Relaxed point defects in PtZn2O4 (Cmm2)

Each is one defect in a periodic cell, named by the atoms that it adds and removes. Nearby atoms may have rearranged, and its site needn't be the most stable one. Unless it was free, the lattice is the bulk crystal's, which may come from another functional.

One interstitial Pt atom (O64Pt17Zn32, charge +2), loosely relaxed in r2SCAN:
113
Lattice="-11.9743 0 0 -5.9871 -6.1117 8.5595 -5.9871 6.1117 8.5595" pbc="T T T"
Pt -1.56 0.01 0.038
Pt -10.521 0.027 0.132
Pt -3.103 -1.505 2.126
O -4.442 0.03 2.148
O -1.728 0.009 2.085
Pt -8.975 -1.565 2.195
O -10.313 -0.021 2.189
O -7.639 -0.033 2.188
Pt -8.956 1.506 2.211
Zn -12.015 -0.052 3.395
Zn -6.025 -0.004 3.471
O -3.131 -1.579 4.127
O -3.059 1.641 4.148
O -12.035 -1.721 4.246
O -8.985 -1.713 4.193
O -11.973 1.612 4.244
O -9.01 1.551 4.212
Zn -13.597 -2.905 4.342
Zn -13.403 2.912 4.285
Zn -7.52 -3.106 4.377
Zn -10.538 -3.023 4.353
O -6.04 -1.641 4.449
Zn -10.487 2.961 4.362
Zn -4.511 2.97 4.399
O -6.056 1.685 4.453
Zn -7.603 2.943 4.453
Zn -9.006 -0.091 5.305
Zn -15.062 0.004 5.28
Zn -12.064 -1.543 6.262
Zn -12.015 1.463 6.251
O -10.702 -3.185 6.402
O -13.432 -3.138 6.391
O -7.416 -3.027 6.449
O -4.667 -3.014 6.429
O -7.376 3.037 6.449
O -13.357 3.051 6.373
O -10.624 3.106 6.397
Pt -12.02 4.536 6.428
Pt -6.036 -1.549 6.459
O -10.61 -0.063 6.465
O -13.491 -0.029 6.5
O -7.4 -0.026 6.476
O -4.69 -0.01 6.483
Pt -6.038 1.516 6.487
O -4.681 2.97 6.489
Zn -6.049 4.562 6.457
Zn -15.034 -3.102 7.487
Zn -9.059 -3.111 7.46
Zn -14.972 3.121 7.454
Zn -9.037 3.078 7.486
O -12.021 -1.391 8.433
O -12.014 1.345 8.413
O -12.059 -4.686 8.462
O -6.01 -1.454 8.497
Pt -13.506 -0.016 8.496
Pt -10.522 -0.023 8.45
Zn -7.457 -0.028 8.538
O -9.074 1.372 8.523
O -6.006 1.424 8.505
O -12.065 4.644 8.455
O -6.042 -4.75 8.628
O -9.113 -1.444 8.581
Zn -16.539 -0.016 8.557
O -14.91 1.422 8.646
O -9.023 4.736 8.642
O -6.03 4.777 8.603
Zn -13.477 6.086 8.579
Zn -10.628 6.09 8.57
O -15.02 -4.714 8.736
O -9.037 -4.738 8.664
O -14.944 -1.433 8.664
O -15.044 4.724 8.726
Zn -11.994 -3.064 9.5
Zn -12.041 3.023 9.485
Zn -17.95 -3.034 9.577
Zn -17.978 3.038 9.559
O -10.371 0.01 10.515
O -7.699 -3.067 10.64
Pt -9 -1.533 10.606
O -16.22 -0.045 10.628
O -13.539 -0.019 10.593
O -7.722 0.04 10.583
Pt -9.045 1.589 10.553
O -10.403 3.087 10.648
O -7.732 3.099 10.608
Pt -9.066 -4.571 10.701
O -10.373 -3.042 10.728
Pt -14.89 -1.565 10.694
Pt -14.939 1.508 10.677
O -16.298 3 10.725
O -13.633 3.043 10.731
O -13.575 -3.097 10.783
O -16.256 -3.046 10.763
Zn -11.861 0.087 11.907
Zn -16.931 0.011 12.426
O -8.951 1.724 12.527
O -20.526 -1.603 12.552
Zn -19.541 0.23 12.646
O -14.828 -1.615 12.718
O -15.16 1.487 12.695
O -12.067 1.659 12.887
Zn -10.544 3 12.915
O -17.862 -1.586 12.976
O -18.071 1.508 12.976
O -11.215 -1.281 13.14
Zn -14.86 -0.032 13.962
Pt -21.459 -0.674 14.054
Zn -12.047 1.556 14.899
O -19.487 -0.117 14.963
O -16.668 -0.015 14.986
Pt -18.07 1.498 15.001
O -13.403 -0.01 15.17
O -22.657 0.163 15.335

One interstitial Pt atom (O64Pt17Zn32, charge +3, atomic moments summing to 1 μB), loosely relaxed in r2SCAN:
113
Lattice="-11.9743 0 0 -5.9871 -6.1117 8.5595 -5.9871 6.1117 8.5595" pbc="T T T"
Pt -10.462 -0.007 0.06
Zn -7.402 -0.007 0.075
Zn -4.551 -0.001 0.073
Pt -1.506 -0.002 0.058
O -10.266 -0.008 2.108
O -1.667 0.002 2.111
Pt -8.924 -1.544 2.171
Pt -3.024 -1.535 2.166
O -7.596 -0.004 2.159
O -4.354 -0.001 2.177
Pt -8.929 1.534 2.168
Pt -3.028 1.539 2.17
Zn -11.951 -0.012 3.39
Zn -5.996 -0.012 3.454
O -11.948 -1.702 4.22
O -3.042 -1.652 4.166
O -8.893 -1.635 4.166
O -8.882 1.641 4.164
O -11.942 1.677 4.222
O -3.043 1.665 4.17
Zn -4.532 -3.037 4.347
Zn -13.471 -2.94 4.353
Zn -10.407 -2.939 4.376
O -6.014 -1.674 4.416
O -6.004 1.644 4.418
Zn -13.466 2.927 4.356
Zn -10.406 2.917 4.383
Zn -4.542 3.047 4.353
Zn -15.021 0.003 5.267
Zn -8.927 0 5.263
Zn -11.976 -1.512 6.237
Zn -11.978 1.491 6.239
Zn -6.022 -4.572 6.432
O -13.331 -3.136 6.39
O -10.587 -3.108 6.375
O -7.352 -3.048 6.397
O -4.617 -3.036 6.407
Pt -5.99 -1.554 6.434
O -10.535 -0.01 6.437
O -4.652 -0.006 6.45
Pt -5.992 1.541 6.433
O -7.359 3.031 6.397
O -4.624 3.025 6.408
O -13.339 3.114 6.4
O -10.597 3.086 6.382
Zn -6.027 4.563 6.413
Pt -11.943 -4.582 6.517
O -13.426 -0.008 6.457
O -7.332 -0.008 6.455
Pt -11.953 4.561 6.521
Zn -14.961 -3.118 7.456
Zn -8.981 -3.097 7.461
Zn -14.97 3.102 7.459
Zn -8.983 3.09 7.46
O -11.987 -1.367 8.405
Pt -13.489 -0.007 8.446
Pt -10.489 -0.005 8.426
O -11.988 1.355 8.41
O -11.942 -4.645 8.526
O -5.984 -1.465 8.466
Zn -16.536 -0.004 8.51
Zn -7.421 -0.004 8.501
O -5.987 1.455 8.468
O -11.934 4.637 8.527
O -17.959 -4.765 8.609
O -14.914 -1.434 8.609
O -9.057 -1.43 8.571
O -14.922 1.414 8.612
O -9.064 1.42 8.569
O -17.962 4.756 8.603
O -14.985 -4.727 8.69
O -8.953 -4.718 8.69
O -14.984 4.712 8.69
O -8.954 4.716 8.686
Zn -11.975 -3.015 9.527
Zn -11.97 3.005 9.526
Zn -17.965 -3.038 9.576
Zn -17.957 3.032 9.572
O -13.615 -0.007 10.509
O -10.4 0.002 10.494
O -7.739 -0.001 10.51
Pt -14.959 -1.544 10.637
Pt -9.035 -1.532 10.59
O -16.266 0 10.578
Pt -14.95 1.536 10.64
Pt -9.026 1.539 10.583
O -10.354 -3.067 10.743
O -16.274 -3.049 10.735
O -13.604 -3.041 10.75
O -7.688 -3.022 10.732
O -16.266 3.039 10.741
O -7.681 3.029 10.718
O -10.347 3.07 10.735
O -13.593 3.03 10.752
Zn -12.114 -0.029 11.74
Zn -16.829 -0.055 12.427
O -8.969 -1.424 12.611
O -8.898 1.486 12.602
O -15.122 -1.516 12.672
O -15.037 1.554 12.675
Zn -13.422 -2.979 12.908
O -11.877 -1.54 12.889
Pt -19.487 -0.001 12.856
O -11.766 1.463 12.906
Zn -13.432 2.969 12.915
O -18.09 -1.484 13.055
O -18.03 1.429 13.051
Zn -10.174 0.06 13.412
Zn -14.83 0.021 13.991
O -19.253 -0.006 15.149
O -16.563 -0.011 15.062
O -13.389 -0.002 15.192
O -10.669 -0.014 15.221

O in place of one Zn atom (O65Pt16Zn31, charge -2), loosely relaxed in r2SCAN:
112
Lattice="-11.9743 0 0 -5.9871 -6.1117 8.5595 -5.9871 6.1117 8.5595" pbc="T T T"
Zn -4.547 -0.007 0.01
O -10.306 -0.008 2.048
O -4.394 -0.072 2.113
O -7.593 -0.043 2.115
O -1.669 -0.015 2.064
Pt -8.94 1.53 2.143
Pt -3.053 1.509 2.182
Zn -11.97 -0.011 3.355
Zn -5.988 -0.017 3.413
O -8.954 -1.632 4.147
O -8.936 1.613 4.146
O -3.001 -1.649 4.153
O -3.076 1.588 4.183
O -11.957 -1.658 4.278
O -5.969 -1.683 4.337
O -11.977 1.603 4.297
Zn -13.464 2.979 4.344
Zn -10.524 2.997 4.268
Zn -13.448 -3.021 4.372
Zn -10.46 -3.018 4.394
O -6.002 1.618 4.442
Zn -7.491 3.082 4.381
Zn -4.509 3.08 4.388
Zn -14.976 -0.032 5.274
Zn -8.959 -0.007 5.256
Zn -11.944 -1.508 6.278
Zn -11.955 1.486 6.269
O -13.327 -3.098 6.448
O -7.351 -2.993 6.358
O -4.588 -2.994 6.39
Pt -5.971 -1.526 6.377
O -7.353 3.006 6.444
O -13.339 3.092 6.408
O -10.601 3.088 6.395
Pt -11.967 4.563 6.431
Pt -11.95 -4.571 6.454
O -10.555 -3.107 6.472
O -13.417 -0.018 6.532
O -10.508 -0.01 6.531
O -7.349 -0.002 6.455
O -4.612 0.01 6.473
Pt -5.988 1.529 6.457
O -4.63 3.013 6.454
Zn -14.989 -3.061 7.507
Zn -14.956 3.08 7.468
Zn -8.994 3.068 7.471
Zn -8.851 -3.045 7.57
O -5.918 -1.314 8.338
O -5.978 -4.847 8.417
O -11.965 -4.662 8.489
O -11.969 -1.346 8.481
Pt -13.472 0.004 8.531
Pt -10.465 0.01 8.537
O -11.984 1.38 8.455
O -5.978 1.452 8.504
O -11.965 4.651 8.467
O -5.985 4.74 8.462
O -14.983 -4.727 8.647
Zn -7.446 0.005 8.583
Zn -16.465 0.058 8.58
Zn -13.398 6.104 8.567
O -8.959 -4.729 8.68
O -14.918 -1.399 8.674
O -9.027 -1.381 8.691
O -14.916 1.418 8.652
O -9.005 1.406 8.653
O -14.945 4.688 8.666
O -8.988 4.686 8.67
O -6.601 -2.292 9.171
Zn -11.965 -3.038 9.524
Zn -11.969 3.046 9.525
Zn -17.957 3.079 9.535
O -13.588 0.04 10.604
O -10.341 0.027 10.606
O -16.204 -3.063 10.749
O -13.595 -3.064 10.719
Pt -8.99 -1.563 10.749
Pt -14.949 -1.547 10.725
O -16.303 -0.012 10.699
O -7.635 -0.023 10.709
Pt -14.975 1.534 10.704
Pt -8.959 1.52 10.704
O -13.621 3.045 10.706
O -10.321 3.036 10.707
O -7.627 3.046 10.718
O -16.308 3.053 10.718
Pt -14.94 4.569 10.703
Pt -9.002 4.558 10.705
O -10.363 -3.071 10.751
O -7.777 -3.108 10.877
Zn -17.965 -0.027 11.974
Zn -11.961 -0.01 11.964
O -14.975 -1.628 12.726
O -14.985 1.619 12.701
O -8.931 1.616 12.706
O -11.988 -1.669 12.834
O -8.999 -1.63 12.752
O -11.957 1.614 12.882
Zn -13.442 2.991 12.898
Zn -10.475 2.983 12.912
O -17.967 -1.651 12.986
O -17.94 1.628 12.99
Zn -20.926 -0.002 13.834
Zn -14.978 -0.004 13.829
Zn -11.978 -1.483 14.823
Zn -11.968 1.53 14.908
O -19.302 0.002 15.023
O -16.595 -0.01 15.028
O -22.476 -0.032 15.079
O -13.439 -0.027 15.093
Pt -22.436 -0.016 17.074
Pt -13.48 -0.012 17.091

O in place of one Zn atom (O65Pt16Zn31, charge -1, atomic moments summing to 0.9 μB), loosely relaxed in r2SCAN:
112
Lattice="-11.9743 0 0 -5.9871 -6.1117 8.5595 -5.9871 6.1117 8.5595" pbc="T T T"
O -1.679 -0.015 2.049
O -7.58 -0.057 2.126
O -4.393 -0.058 2.126
O -10.296 -0.014 2.052
Pt -8.921 1.517 2.155
Pt -3.051 1.518 2.154
Zn -11.974 -0.006 3.336
Zn -5.986 -0.019 3.432
O -8.945 -1.64 4.158
O -3.026 -1.642 4.159
O -8.917 1.607 4.154
O -3.054 1.607 4.153
O -11.973 -1.652 4.26
O -11.973 1.612 4.273
Zn -13.446 2.992 4.293
Zn -10.501 2.993 4.293
Zn -7.477 -3.124 4.375
Zn -4.494 -3.125 4.376
Zn -13.464 -3.016 4.368
Zn -10.482 -3.016 4.368
O -5.985 -1.66 4.437
O -5.987 1.621 4.449
Zn -7.478 3.088 4.375
Zn -4.494 3.089 4.374
Zn -14.984 -0.01 5.26
Zn -8.963 -0.01 5.26
Zn -11.974 1.481 6.247
Zn -11.974 -1.502 6.257
Pt -11.973 -4.577 6.444
O -13.349 -3.104 6.442
O -10.598 -3.103 6.443
O -7.362 -3.001 6.425
O -4.612 -3.003 6.426
Pt -5.986 -1.541 6.432
O -7.35 3.006 6.443
O -4.621 3.008 6.444
O -13.338 3.085 6.387
O -10.609 3.083 6.389
Pt -11.973 4.556 6.421
O -13.429 -0.016 6.527
O -10.517 -0.016 6.526
O -7.348 -0.002 6.491
O -4.623 -0.003 6.493
Pt -5.985 1.539 6.457
Zn -14.989 -3.081 7.519
Zn -8.958 -3.077 7.52
Zn -14.945 3.095 7.459
Zn -9.001 3.093 7.458
O -5.989 -4.871 8.411
O -5.985 -1.307 8.43
O -11.972 -4.671 8.481
O -11.974 -1.359 8.469
Pt -13.477 -0.002 8.521
Pt -10.471 -0.002 8.521
O -11.974 1.35 8.455
O -5.984 1.461 8.507
O -11.973 4.634 8.459
O -5.987 4.732 8.469
Zn -16.447 0.123 8.57
Zn -7.499 0.125 8.568
Zn -13.399 6.091 8.568
Zn -10.548 6.091 8.567
O -14.983 -4.739 8.659
O -8.965 -4.74 8.658
O -14.95 -1.39 8.668
O -8.998 -1.387 8.668
O -14.895 1.435 8.656
O -9.053 1.435 8.657
O -14.947 4.686 8.677
O -9.002 4.685 8.678
O -17.979 -2.343 9.304
Zn -11.972 -3.049 9.52
Zn -11.973 3.033 9.519
Zn -17.96 3.088 9.559
O -13.59 0.034 10.598
O -10.357 0.034 10.6
O -13.592 -3.065 10.722
O -10.351 -3.064 10.721
Pt -14.949 -1.548 10.724
Pt -8.995 -1.546 10.724
O -16.302 -0.01 10.685
O -7.642 -0.009 10.686
Pt -14.968 1.533 10.711
Pt -8.978 1.533 10.712
O -16.302 3.048 10.721
O -13.611 3.04 10.722
O -10.337 3.038 10.724
O -7.645 3.048 10.72
Pt -14.931 4.562 10.714
Pt -9.016 4.56 10.713
O -16.183 -3.084 10.775
O -7.763 -3.084 10.774
Zn -17.96 -0.016 11.974
Zn -11.972 0 11.971
O -14.965 -1.63 12.721
O -8.98 -1.629 12.719
O -14.996 1.617 12.705
O -8.949 1.615 12.707
O -11.973 -1.664 12.83
O -11.973 1.631 12.891
O -17.962 -1.648 12.971
O -17.962 1.633 12.982
Zn -20.93 -0.009 13.828
Zn -14.99 -0.008 13.827
Zn -11.973 -1.488 14.821
Zn -11.974 1.5 14.905
O -19.311 -0.009 15.021
O -16.608 -0.01 15.021
O -22.475 -0.04 15.084
O -13.445 -0.041 15.084
Pt -22.435 -0.028 17.075
Pt -13.489 -0.03 17.074

O in place of one Pt atom (O65Pt15Zn32, charge -2, atomic moments summing to 1.8 μB), loosely relaxed in r2SCAN:
112
Lattice="-11.9743 0 0 -5.9871 -6.1117 8.5595 -5.9871 6.1117 8.5595" pbc="T T T"
Zn -4.582 0.005 0.025
O -10.425 -0.214 1.987
O -1.648 0.004 2.038
Pt -3.008 -1.523 2.133
O -7.435 -0.303 2.093
O -4.343 0.005 2.134
O -8.888 1.334 2.961
Zn -11.878 -0.012 3.312
Zn -6.04 -0.035 3.418
O -8.946 -1.691 4.138
O -3.017 -1.621 4.135
O -3.026 1.631 4.143
O -8.99 1.498 4.248
O -11.968 1.632 4.25
Zn -10.509 -3.034 4.326
O -11.979 -1.636 4.288
Zn -13.467 3.01 4.348
Zn -4.487 -3.102 4.366
Zn -13.467 -3.003 4.366
O -5.968 -1.662 4.446
O -6.022 1.64 4.394
Zn -4.478 3.105 4.354
Zn -14.999 -0.002 5.261
Zn -8.969 -0.244 5.385
Zn -11.974 1.513 6.242
Zn -12.006 -1.496 6.27
O -7.373 3.013 6.335
O -13.347 -3.089 6.436
O -10.597 -3.082 6.409
O -7.354 -3.021 6.423
O -4.616 -3.004 6.431
Pt -5.987 -1.549 6.449
Pt -6.005 1.546 6.412
O -4.623 3 6.412
O -13.35 3.106 6.418
O -10.609 3.101 6.355
Pt -11.987 4.587 6.443
Pt -11.971 -4.559 6.45
O -13.435 0.026 6.507
O -10.532 0.004 6.523
O -7.348 -0.009 6.468
O -4.641 0.005 6.466
Zn -8.989 3.075 7.417
Zn -14.982 -3.151 7.542
Zn -8.982 -3.068 7.477
Zn -14.97 3.072 7.483
O -11.966 -1.323 8.439
O -6.019 4.743 8.449
O -5.981 -4.764 8.49
O -11.925 -4.606 8.485
O -6.009 -1.449 8.477
Pt -13.485 0.014 8.502
Pt -10.463 0.018 8.508
O -11.971 1.373 8.458
O -5.992 1.463 8.452
O -11.976 4.688 8.461
O -15.002 -4.758 8.576
O -14.938 -1.394 8.646
O -9.012 -1.389 8.644
Zn -16.54 -0.017 8.572
Zn -7.41 0.01 8.573
O -14.954 1.397 8.645
O -9.002 1.42 8.638
O -8.961 4.711 8.64
Zn -13.445 -5.943 8.728
O -8.958 -4.706 8.657
O -14.996 4.687 8.658
Zn -17.878 -3.067 9.548
Zn -17.949 3.087 9.512
Zn -12.001 3.089 9.517
Zn -12.048 -3 9.551
O -13.59 0.015 10.58
O -10.327 0.015 10.588
Pt -8.995 -4.576 10.7
O -10.306 -3.043 10.703
O -7.652 -3.049 10.693
Pt -14.99 -1.541 10.691
Pt -8.961 -1.52 10.698
O -16.374 0.012 10.668
O -7.62 0.015 10.679
Pt -14.995 1.512 10.693
Pt -8.963 1.542 10.692
O -16.347 3.017 10.71
O -13.605 2.997 10.705
O -10.315 3.062 10.695
O -7.645 3.062 10.7
Pt -14.941 4.536 10.688
O -16.426 -2.876 10.785
O -13.525 -2.866 10.762
Zn -11.983 0.019 11.904
Zn -17.948 0.012 11.965
O -14.984 -1.659 12.701
O -8.939 -1.614 12.697
O -14.997 1.594 12.695
O -8.949 1.63 12.693
Zn -16.57 -3.013 12.783
Zn -13.358 -2.908 12.783
O -11.957 1.643 12.84
O -11.88 -1.583 12.871
Zn -13.443 2.98 12.893
O -18.021 -1.603 12.988
O -17.984 1.64 12.99
Zn -14.992 -0.026 13.814
Zn -20.918 0.008 13.854
Zn -11.941 1.487 14.842
Zn -11.944 -1.476 14.856
O -16.606 0.005 15.027
O -22.475 0.022 15.079
O -19.304 0.012 15.064
O -13.431 0.006 15.08
Pt -22.42 -0.006 17.099
Pt -13.491 0.003 17.074

O in place of one Pt atom (O65Pt15Zn32, charge -4), loosely relaxed in r2SCAN:
112
Lattice="-11.9743 0 0 -5.9871 -6.1117 8.5595 -5.9871 6.1117 8.5595" pbc="T T T"
Zn -4.591 -0.004 0.038
O -10.374 -0.184 1.948
O -7.34 -0.497 1.968
O -1.631 0.01 2.014
O -4.29 0.026 2.076
Zn -11.769 -0.024 3.28
Zn -6.681 0.134 3.625
O -8.662 0.783 3.895
O -8.969 -1.829 4.103
O -3.027 -1.597 4.109
O -2.995 1.654 4.114
O -11.965 1.589 4.241
Zn -10.461 2.954 4.182
Zn -13.487 -2.995 4.338
Zn -4.538 -3.007 4.309
O -11.987 -1.645 4.263
Zn -13.419 3.001 4.307
O -6.048 -1.577 4.446
O -5.945 1.701 4.453
O -8.851 1.967 4.782
Zn -15.037 0.028 5.219
Zn -9.018 -0.33 5.406
Zn -12.032 -1.496 6.239
Zn -11.958 1.511 6.223
Pt -11.977 -4.56 6.431
O -13.352 -3.087 6.401
O -10.599 -3.083 6.391
O -7.364 -3.012 6.418
O -4.621 -2.989 6.377
Pt -6.002 -1.534 6.445
O -4.587 3.006 6.414
O -13.346 3.1 6.391
O -10.642 3.106 6.406
Pt -11.982 4.582 6.416
O -13.456 0.03 6.483
O -10.564 -0.038 6.534
O -7.348 -0.001 6.513
O -4.646 0.003 6.456
Pt -5.985 1.575 6.457
O -7.239 3.125 6.542
Zn -8.97 3.039 7.345
Zn -14.992 -3.143 7.5
Zn -8.989 -3.065 7.466
Zn -14.949 3.07 7.475
O -11.979 -1.332 8.425
O -11.971 4.685 8.41
O -14.98 -4.753 8.509
O -5.968 -4.742 8.475
O -11.918 -4.596 8.46
O -6.005 -1.458 8.481
Pt -13.495 0.007 8.482
Pt -10.481 0.011 8.511
O -11.982 1.371 8.453
O -5.981 1.446 8.489
O -5.997 4.77 8.472
O -8.945 -4.696 8.629
O -14.94 -1.409 8.607
O -9.024 -1.392 8.64
Zn -16.538 -0.037 8.559
Zn -7.406 0.007 8.588
O -14.964 1.388 8.62
O -9.014 1.408 8.634
O -15 4.689 8.62
O -8.938 4.721 8.615
Zn -13.44 -5.929 8.716
Zn -17.98 3.093 9.493
Zn -12.026 3.131 9.515
Zn -17.85 -3.064 9.565
Zn -12.058 -3.003 9.553
O -16.392 -0.01 10.648
O -13.592 0.015 10.554
O -10.34 0.022 10.592
Pt -8.974 -4.561 10.671
O -10.299 -3.041 10.686
O -7.631 -3.017 10.688
O -13.528 -2.893 10.731
Pt -14.988 -1.551 10.67
Pt -8.963 -1.518 10.694
O -7.634 0.026 10.688
Pt -15.019 1.492 10.67
Pt -8.978 1.558 10.685
O -16.386 2.986 10.686
O -13.628 2.95 10.664
O -10.324 3.085 10.671
O -7.645 3.053 10.695
Pt -14.953 4.502 10.651
Pt -8.987 4.602 10.662
O -16.398 -2.916 10.768
Zn -12.013 0.022 11.903
Zn -17.922 -0.038 11.968
Zn -13.391 -2.93 12.749
O -14.977 -1.558 12.665
O -8.928 -1.595 12.693
O -15.015 1.565 12.669
O -8.983 1.665 12.682
O -11.959 1.669 12.809
Zn -10.452 -2.993 12.904
O -11.898 -1.584 12.856
Zn -16.525 3.036 12.851
Zn -13.458 2.968 12.875
O -17.961 -1.664 12.962
O -18.008 1.613 12.969
Zn -20.918 0.044 13.832
Zn -14.993 -0.013 13.82
Zn -11.932 -1.451 14.84
Zn -11.931 1.51 14.822
O -22.482 0.036 15.041
O -19.307 0.018 15.023
O -16.609 0.01 15.026
O -13.423 0.046 15.062
Pt -22.409 0.011 17.075
Pt -13.47 0.017 17.057

O in place of one Pt atom (O65Pt15Zn32, charge -6), loosely relaxed in r2SCAN:
112
Lattice="-11.9743 0 0 -5.9871 -6.1117 8.5595 -5.9871 6.1117 8.5595" pbc="T T T"
Zn -7.437 0.175 0.248
O -10.391 -0.174 1.971
O -1.616 -0.026 2
O -4.41 -0.092 2.141
Pt -3.095 1.456 2.132
Pt -8.94 -1.522 2.165
O -7.514 -0.149 2.175
Zn -11.852 0.021 3.25
Zn -6.046 -0.027 3.408
O -3.017 1.577 4.13
O -8.92 -1.616 4.182
O -2.989 -1.636 4.163
Zn -7.461 2.951 4.189
O -11.949 -1.581 4.307
O -12.009 1.619 4.265
Zn -13.466 3.023 4.289
Zn -7.42 -3.089 4.358
Zn -4.446 -3.113 4.374
Zn -13.416 -2.977 4.365
Zn -10.474 -2.969 4.359
Zn -10.457 2.92 4.375
O -5.938 -1.665 4.472
O -5.986 1.573 4.468
O -8.947 1.804 4.923
Zn -14.982 -0.012 5.26
Zn -8.914 -0.033 5.285
Zn -11.983 -1.481 6.3
Zn -12.002 1.482 6.25
O -4.531 2.969 6.346
O -10.594 -3.075 6.436
O -4.592 -3.032 6.435
O -13.376 3.113 6.401
Pt -11.982 -4.538 6.458
O -13.344 -3.047 6.46
O -7.349 -3.026 6.459
Pt -5.96 -1.561 6.477
O -4.579 -0.058 6.504
O -13.439 0.023 6.543
O -7.285 -0.017 6.548
Pt -5.905 1.52 6.455
O -10.741 3.086 6.48
O -7.159 3.056 6.512
Pt -12.029 4.599 6.451
O -10.538 -0.031 6.559
Zn -8.95 2.616 6.919
Zn -8.998 -3.055 7.511
Zn -14.966 3.085 7.491
Zn -14.993 -3.123 7.617
O -6.029 -4.863 8.31
O -14.95 -4.862 8.361
O -11.944 -4.629 8.466
O -5.992 -1.462 8.498
O -11.955 -1.338 8.505
Pt -13.453 0.022 8.545
Pt -10.433 0.009 8.54
O -11.947 1.373 8.498
O -17.817 1.465 8.457
O -12.067 4.699 8.477
O -6.013 4.716 8.476
Pt -7.532 6.05 8.48
O -8.99 -4.748 8.626
O -8.986 -1.389 8.621
O -8.961 1.403 8.601
Zn -10.589 6.071 8.585
O -14.918 -1.367 8.711
Zn -16.512 -0.034 8.657
Zn -7.359 0.003 8.702
O -14.897 1.432 8.687
O -14.992 4.676 8.687
O -9.016 4.704 8.679
Zn -18.249 -3.177 9.334
Zn -17.951 3.041 9.546
Zn -11.955 3.094 9.523
Zn -12.096 -3.052 9.622
O -16.559 -3.662 10.083
O -13.5 0.067 10.6
O -10.22 0.074 10.612
O -19.157 0.568 10.595
O -7.744 -3.15 10.657
Pt -8.943 -1.536 10.681
O -16.287 0.09 10.745
Pt -14.927 1.572 10.732
Pt -8.866 1.605 10.679
O -16.304 3.038 10.743
O -10.351 3.055 10.727
O -7.586 3.147 10.719
Pt -9.003 4.576 10.7
O -10.694 -3.547 10.837
O -13.624 -2.942 10.764
Pt -14.94 -1.47 10.792
O -13.546 3.066 10.752
O -16.509 -2.577 11.018
Zn -11.869 -0.02 11.904
Zn -17.957 0.026 12.006
O -8.937 -1.637 12.702
O -8.886 1.643 12.685
O -14.953 1.661 12.737
Zn -10.501 -3.011 12.788
O -14.941 -1.59 12.779
O -11.968 -1.647 12.821
O -11.928 1.624 12.84
O -17.973 -1.616 13.009
O -17.927 1.691 13.018
Zn -20.901 -0.017 13.812
Zn -15.014 0.013 13.839
Zn -11.93 -1.506 14.797
Zn -11.94 1.445 14.807
O -22.478 -0.06 15.026
O -19.307 0.042 14.995
O -16.635 0.017 15.03
O -13.459 -0.04 15.05
Pt -22.423 -0.038 17.057

O in place of one Pt atom (O65Pt15Zn32, charge -1, atomic moments summing to 0.9 μB), loosely relaxed in r2SCAN:
112
Lattice="-11.9743 0 0 -5.9871 -6.1117 8.5595 -5.9871 6.1117 8.5595" pbc="T T T"
Zn -4.574 0.005 0.02
O -10.43 -0.221 1.98
O -1.646 0.004 2.042
Pt -3.007 -1.524 2.135
O -7.446 -0.297 2.105
O -4.343 0.005 2.134
O -8.89 1.349 2.907
Zn -11.893 -0.013 3.318
Zn -6.027 -0.033 3.418
O -8.95 -1.7 4.136
O -3.019 -1.625 4.137
O -3.025 1.63 4.144
O -8.975 1.475 4.187
O -11.958 1.633 4.249
Zn -10.51 -3.044 4.325
O -11.976 -1.645 4.287
Zn -4.485 -3.1 4.364
Zn -13.469 -3.005 4.364
O -5.973 -1.666 4.446
O -6.026 1.642 4.393
Zn -13.47 3.01 4.351
Zn -4.478 3.105 4.355
Zn -14.996 0.001 5.266
Zn -8.968 -0.255 5.392
Zn -11.974 1.515 6.244
Zn -12.005 -1.496 6.274
O -7.377 3.01 6.334
O -13.353 -3.095 6.437
O -10.6 -3.085 6.407
O -7.356 -3.02 6.421
O -4.616 -3.007 6.431
Pt -5.986 -1.552 6.447
Pt -6.009 1.544 6.411
O -4.631 3.005 6.414
O -13.35 3.108 6.42
O -10.612 3.108 6.354
Pt -11.989 4.591 6.445
Pt -11.976 -4.56 6.452
O -13.431 0.022 6.51
O -10.53 0.005 6.522
O -7.347 -0.013 6.464
O -4.642 0.005 6.464
Zn -8.994 3.071 7.422
Zn -14.982 -3.125 7.541
Zn -8.985 -3.07 7.48
Zn -14.972 3.069 7.477
O -11.967 -1.323 8.438
O -5.995 1.464 8.45
O -5.975 -4.761 8.497
O -11.931 -4.606 8.484
O -6.005 -1.447 8.472
Pt -13.487 0.013 8.508
Pt -10.463 0.019 8.511
O -11.973 1.37 8.457
O -11.973 4.687 8.464
O -6 4.755 8.458
O -15.01 -4.763 8.572
O -14.941 -1.395 8.646
O -9.012 -1.389 8.644
Zn -16.54 -0.008 8.569
Zn -7.411 0.009 8.573
O -14.953 1.4 8.648
O -9.002 1.42 8.641
O -8.953 4.712 8.644
Zn -13.426 -5.958 8.734
O -8.956 -4.711 8.657
O -14.986 4.695 8.66
Zn -17.95 3.083 9.513
Zn -11.997 3.084 9.517
Zn -17.891 -3.058 9.555
Zn -12.038 -2.996 9.553
O -13.593 0.012 10.584
O -10.326 0.016 10.588
Pt -8.994 -4.575 10.7
O -10.307 -3.044 10.704
O -7.652 -3.048 10.698
Pt -14.99 -1.543 10.69
Pt -8.962 -1.521 10.698
O -16.365 0.01 10.671
O -7.623 0.015 10.68
Pt -14.991 1.511 10.696
Pt -8.964 1.545 10.694
O -16.341 3.017 10.708
O -13.609 3.004 10.708
O -10.315 3.063 10.696
O -7.643 3.063 10.702
Pt -14.946 4.537 10.688
O -16.417 -2.878 10.775
O -13.536 -2.872 10.753
Zn -11.978 0.023 11.9
Zn -17.952 0.01 11.959
O -14.985 -1.666 12.699
O -8.943 -1.611 12.7
O -14.995 1.597 12.696
O -8.954 1.634 12.696
Zn -16.574 -3.006 12.785
Zn -13.356 -2.906 12.786
O -11.955 1.65 12.842
O -11.884 -1.58 12.868
Zn -13.446 2.977 12.895
O -18.025 -1.6 12.989
O -17.985 1.64 12.993
Zn -14.991 -0.03 13.819
Zn -20.917 0.006 13.852
Zn -11.948 1.49 14.848
Zn -11.953 -1.479 14.855
O -16.608 0.009 15.026
O -22.476 0.021 15.098
O -19.31 0.017 15.07
O -13.425 0.006 15.083
Pt -22.411 -0.002 17.107
Pt -13.484 0.004 17.079
